Relaxed surfaces of Rh4SnSb3Bi4 (P1)

Miller indices refer to the conventional cell with roughly a = 6.8 Å, b = 6.7 Å, c = 6.8 Å, alpha = 90.0°, beta = 116.3°, gamma = 90.0°. A slab's termination, or an adsorbate's site, needn't be the most stable one. Unless it was free, the lattice is the bulk crystal's, which may come from another functional.

A (100) slab (8 Bi, 8 Rh, 6 Sb and 2 Sn atoms), relaxed in r2SCAN+rVV10 with the first 12 atoms held:
24
Lattice="6.7386 0 0 0.0397 6.7881 0 0 0 24.8636" pbc="T T F"
Sn 4.386 0.11 10.286
Sb 5.787 3.542 10.328
Rh 6.726 1.17 10.728
Rh 3.422 4.519 10.751
Bi 2.465 2.042 11.53
Bi 0.969 5.468 11.545
Bi 5.792 1.329 13.318
Bi 4.325 4.732 13.346
Rh 3.319 2.243 14.114
Rh 0.069 5.651 14.154
Sb 0.969 3.254 14.551
Sb 2.439 6.668 14.582
Bi 5.787 5.056 7.323
Bi 4.341 1.649 7.371
Rh 3.377 6.053 8.125
Rh 6.747 2.682 8.174
Sb 0.945 0.271 8.415
Sb 2.429 3.671 8.431
Sn 4.41 3.119 16.426
Sb 5.848 6.541 16.476
Rh 3.387 0.719 16.732
Rh 0.092 4.152 16.723
Bi 1.018 1.763 17.557
Bi 2.489 5.157 17.615

A (001) slab (8 Bi, 8 Rh, 6 Sb and 2 Sn atoms), relaxed in r2SCAN+rVV10 with the first 12 atoms held:
24
Lattice="6.7386 0 0 0.0354 6.7584 0 0 0 25.0735" pbc="T T F"
Bi 2.465 0.07 10.31
Sb 0.969 3.318 10.53
Rh 6.762 5.728 10.747
Rh 3.319 2.485 11.251
Sn 4.421 4.87 11.511
Bi 5.792 1.372 11.728
Bi 0.965 5.383 13.345
Sb 2.399 1.881 13.583
Rh 3.417 4.255 13.855
Rh 0.03 1.054 14.313
Sb 5.783 3.45 14.552
Bi 4.321 6.686 14.79
Bi 0.938 1.581 7.365
Sb 2.347 4.847 7.504
Rh 3.33 0.408 7.829
Rh 0.09 3.948 8.279
Sb 5.757 6.32 8.37
Bi 4.278 2.859 8.631
Bi 2.513 3.98 16.483
Sb 0.989 0.498 16.751
Rh 6.732 2.908 16.798
Rh 3.42 6.401 17.263
Sn 4.489 1.932 17.527
Bi 5.814 5.214 17.792

A (-111) slab (12 Bi, 12 Rh, 9 Sb and 3 Sn atoms), relaxed in r2SCAN+rVV10 with the first 12 atoms held:
36
Lattice="7.2058 0 0 -3.571 8.8776 0 0 0 27.2243" pbc="T T F"
Sb -0.044 3.257 11.584
Bi 3.666 3.426 11.794
Sn 1.757 6.214 12.909
Bi -1.705 6.414 12.993
Rh 1.562 3.696 13.557
Rh 3.422 8.117 13.605
Rh 0.276 8.274 13.636
Rh 5.691 3.738 13.675
Bi 1.771 1.051 14.268
Sb 5.507 1.226 14.375
Bi 3.584 4.053 15.438
Sb 0.102 4.221 15.641
Sb -0.042 7.222 7.719
Bi 3.635 7.587 7.814
Sn 5.316 2.344 8.619
Bi 1.851 2.606 8.585
Rh -0.267 4.312 9.242
Rh 1.52 8.719 9.189
Rh 3.869 4.419 9.277
Rh -1.486 8.763 9.302
Bi 1.78 5.993 9.936
Sb -1.754 6.25 10.069
Bi -0.065 0.319 11.023
Sb 3.662 0.471 11.265
Sb 3.611 7.008 15.954
Bi 0.105 7.158 16.208
Sn 1.805 1.231 17.167
Bi 5.488 1.476 17.356
Rh -2.042 7.556 17.942
Rh 3.395 3.125 17.956
Rh 0.33 3.238 17.99
Rh 2.172 7.576 18.041
Bi -1.789 4.892 18.645
Sb 1.949 5.095 18.717
Bi 0.023 8.738 19.406
Sb 0.119 0.199 19.521

A (010) slab (8 Bi, 8 Rh, 6 Sb and 2 Sn atoms), relaxed in r2SCAN+rVV10 with the first 11 atoms held:
24
Lattice="6.7585 0 0 -2.9469 6.1152 0 0 0 26.4877" pbc="T T F"
Sb 3.445 2.013 10.61
Bi -1.58 5.304 10.619
Rh 1.054 1.77 11.606
Rh 2.781 4.319 11.561
Bi 5.388 0.798 12.515
Sb 0.376 4.098 12.519
Sb 1.893 1.03 13.968
Bi 3.895 3.872 14.031
Rh -0.445 4.81 14.876
Rh 4.273 1.299 14.975
Bi -0.05 2.23 15.87
Sb 1.885 0.993 7.158
Bi 4.145 3.759 7.256
Rh -0.415 4.907 8.307
Rh 4.161 1.26 8.354
Bi -0.071 2.23 9.028
Sn 2.085 5.001 9.099
Sn 1.94 5.072 15.956
Sb 3.594 1.928 17.42
Bi -1.528 5.253 17.466
Rh 1.129 1.814 18.182
Rh 2.753 4.241 18.196
Bi 5.648 0.667 19.253
Sb 0.448 4.009 19.316

A (11-1) slab (12 Bi, 12 Rh, 9 Sb and 3 Sn atoms), relaxed in r2SCAN+rVV10 with the first 12 atoms held:
36
Lattice="7.2058 0 0 -3.579 8.8204 0 0 0 27.2982" pbc="T T F"
Sb 1.876 1.143 11.612
Bi 5.346 1.065 11.802
Sb 3.673 7.034 12.835
Bi -0.051 6.861 13.034
Rh 0.216 0.706 13.537
Rh 2.056 5.17 13.627
Rh 3.362 0.701 13.696
Rh 5.133 5.06 13.687
Bi 0.031 3.363 14.235
Sb 3.527 3.183 14.435
Bi 5.441 0.369 15.476
Sn 1.697 0.317 15.686
Sb -1.703 5.955 7.672
Bi 1.782 5.683 7.778
Sb 3.709 2.03 8.499
Bi -0.029 1.821 8.593
Rh 3.891 4.507 9.138
Rh 5.13 0.045 9.301
Rh 2.12 0.144 9.266
Rh -0.255 4.508 9.278
Bi 3.671 7.254 9.856
Sb -0.009 6.998 10.093
Bi 1.873 4.057 11.03
Sn 5.342 4.011 11.282
Sb 1.855 6.267 15.996
Bi -1.883 6.211 16.254
Sb 0.012 3.239 17.173
Bi 3.526 2.985 17.407
Rh 0.261 5.738 17.948
Rh 5.653 1.37 17.963
Rh 1.448 1.298 18.089
Rh 3.276 5.733 18.097
Bi 0.017 8.413 18.641
Sb 3.487 8.196 18.761
Bi -1.784 4.604 19.449
Sn 1.67 4.18 19.62
